Relaxed point defects in CoSnGe (F-43m)

Each is one defect in a periodic cell, named by the atoms that it adds and removes. Nearby atoms may have rearranged, and its site needn't be the most stable one. Unless it was free, the lattice is the bulk crystal's, which may come from another functional.

One interstitial H atom (Co16Ge16HSn16), relaxed in r2SCAN with the lattice free:
49
Lattice="-5.9147 5.9148 5.8647 -5.9152 -5.9152 5.8648 5.9148 -5.9147 5.8647" pbc="T T T"
Sn -1.465 -1.454 1.458
Co 0.05 -2.912 2.898
Co -2.941 0.012 2.931
Ge 1.519 -4.423 4.395
Sn -1.381 -4.342 4.408
Sn -4.435 -1.445 4.397
Ge -1.462 -1.443 4.395
Ge -4.421 1.466 4.395
Co -2.952 -2.932 5.844
Co -5.919 0.014 5.887
Ge -4.415 -7.377 7.316
Sn -1.467 -7.378 7.323
Ge 1.494 -7.391 7.33
Ge -7.377 -4.416 7.33
Sn -4.416 -4.429 7.323
Ge -1.468 -4.43 7.316
Sn 1.497 -4.438 7.323
Ge -4.429 -1.468 7.33
Sn -1.476 -1.465 7.323
Ge -7.365 1.502 7.34
Sn -4.407 1.488 7.323
Sn -7.395 -1.45 7.368
Co 0.004 -8.848 8.791
Co -2.941 -5.903 8.784
Co -5.886 -2.958 8.791
Co -0.017 -2.979 8.763
Co -2.941 0.012 8.796
Co -8.856 0.012 8.951
Sn -1.485 -10.325 10.262
Ge 1.423 -10.267 10.288
Sn -4.412 -7.374 10.263
Ge -1.47 -7.375 10.271
Sn -7.363 -4.447 10.262
Ge -4.413 -4.432 10.271
Sn -1.47 -4.432 10.263
Ge -7.305 -1.539 10.288
Sn -4.398 -1.482 10.262
Ge -1.487 -1.468 10.259
Sn 1.413 -1.549 10.273
H -8.856 0.012 10.409
Co 0.002 -11.807 11.709
Co -8.845 -2.96 11.709
Co -5.885 0.001 11.709
Co -2.943 -8.841 11.751
Co -5.879 -5.905 11.751
Co -2.939 -2.966 11.751
Ge -4.432 -7.394 13.204
Ge -7.369 -4.424 13.195
Sn -4.403 -4.442 13.233
